Relaxed structures: KTaO3/AgTaO3 on SrTi0.75Ge0.25O3(001)

Each layer is strained to the substrate's lattice, and an alloy is one ordered cell. In a superlattice, the layers' middles were held while the interfaces relaxed.

Bulk KTaO3, strained in its (001) plane, started from a⁻a⁻c⁻ tilts (KTaO3), relaxed in r2SCAN:
{"group": "I4/mcm", "cell": {"a": 5.487, "c": 8.065}, "sites": [["K", "4b", 0, 0.5, 0.25], ["O", "4a", 0, 0, 0.25], ["O", "8h", 0.2499, 0.2501, 0], ["Ta", "4c", 0, 0, 0]]}

A superlattice of the two layers (11 Ag, 13 K, 72 O and 24 Ta atoms), relaxed in r2SCAN:
120
Lattice="5.487 0 0 0 5.487 0 0 0.3736 48.0018" pbc="T T T"
Ta 0.007 0.027 -0.003
Ta 2.736 2.771 -0.003
O 3.928 1.188 0.06
O 4.302 3.931 0.06
O 0.168 0.019 1.984
Ag 2.73 0.062 1.96
Ag 0.012 2.805 1.96
O 2.575 2.763 1.984
O 4.375 1.7 3.812
O 3.854 4.444 3.812
Ta 5.482 0.079 3.964
Ta 2.747 2.823 3.964
O 1.618 1.196 4.109
O 1.125 3.939 4.109
Ag 2.757 0.108 5.942
O 5.252 0.095 5.946
O 2.978 2.838 5.946
Ag 5.473 2.851 5.942
O 1.136 1.743 7.746
O 1.608 4.486 7.746
Ta 0 0.136 7.924
Ta 2.744 2.879 7.924
O 3.879 1.272 8.102
O 4.351 4.016 8.102
O 0.248 0.17 9.905
Ag 2.727 0.17 9.905
Ag 0.017 2.913 9.905
O 2.496 2.913 9.905
O 4.351 1.811 11.708
O 3.879 4.554 11.708
Ta 0 0.204 11.886
Ta 2.744 2.947 11.886
O 1.608 1.34 12.064
O 1.136 4.084 12.064
Ag 2.76 0.238 13.867
O 5.239 0.238 13.867
O 2.991 2.981 13.867
Ag 5.47 2.981 13.867
O 1.128 1.887 15.7
O 1.614 4.632 15.672
Ta 5.483 0.265 15.844
Ta 2.746 3.015 15.845
O 3.865 1.398 16.023
O 4.37 4.134 15.997
O 0.189 0.282 17.826
Ag 2.723 0.296 17.828
Ag 0.008 3.031 17.849
O 2.546 3.107 17.824
O 4.33 1.933 19.735
O 3.88 4.691 19.699
Ta 0.003 0.322 19.807
O 1.586 1.498 19.836
Ta 2.732 3.072 19.808
O 1.136 4.227 19.997
K 2.739 0.335 21.839
O 5.425 0.396 21.81
O 2.849 3.079 21.809
Ag 5.467 3.073 21.837
Ta 5.484 0.358 23.813
O 1.255 1.85 23.766
Ta 2.75 3.095 23.815
O 4.219 4.372 23.822
O 1.476 4.581 23.815
O 3.995 1.612 23.891
O 0.022 0.363 25.83
K 0 3.104 25.836
O 2.727 3.109 25.83
K 2.743 0.355 25.851
Ta 0.002 0.365 27.844
O 4.13 1.751 27.841
Ta 2.743 3.109 27.845
O 4.104 4.494 27.838
O 1.386 1.724 27.851
O 1.359 4.467 27.857
K 2.744 0.369 29.86
O 5.485 0.37 29.859
K 0 3.113 29.859
O 2.748 3.113 29.859
Ta 0 0.374 31.872
O 1.371 1.746 31.872
O 4.115 1.745 31.872
Ta 2.744 3.117 31.872
O 1.372 4.489 31.872
O 4.116 4.488 31.872
O 0 0.374 33.888
K 2.744 0.374 33.888
K 0 3.117 33.888
O 2.744 3.117 33.888
Ta 0 0.374 35.904
O 1.371 1.746 35.904
O 4.115 1.745 35.905
Ta 2.744 3.117 35.904
O 1.372 4.489 35.904
O 4.116 4.488 35.905
O 0 0.374 37.921
K 2.743 0.374 37.921
K 0 3.117 37.921
O 2.743 3.117 37.921
Ta 0.001 0.378 39.934
O 4.113 1.747 39.938
O 1.369 1.752 39.932
Ta 2.743 3.121 39.934
O 1.374 4.495 39.932
O 4.117 4.491 39.938
O 0.01 0.381 41.949
K 2.744 0.382 41.947
K 0 3.126 41.947
O 2.734 3.125 41.949
O 4.132 1.774 43.943
O 4.098 4.518 43.943
Ta 5.484 0.387 43.963
O 1.386 1.743 43.978
Ta 2.746 3.13 43.963
O 1.357 4.486 43.977
K 2.74 0.399 45.95
O 5.442 0.382 45.981
K 0.003 3.143 45.95
O 2.788 3.126 45.981
O 1.204 1.917 47.914
O 1.539 4.661 47.914
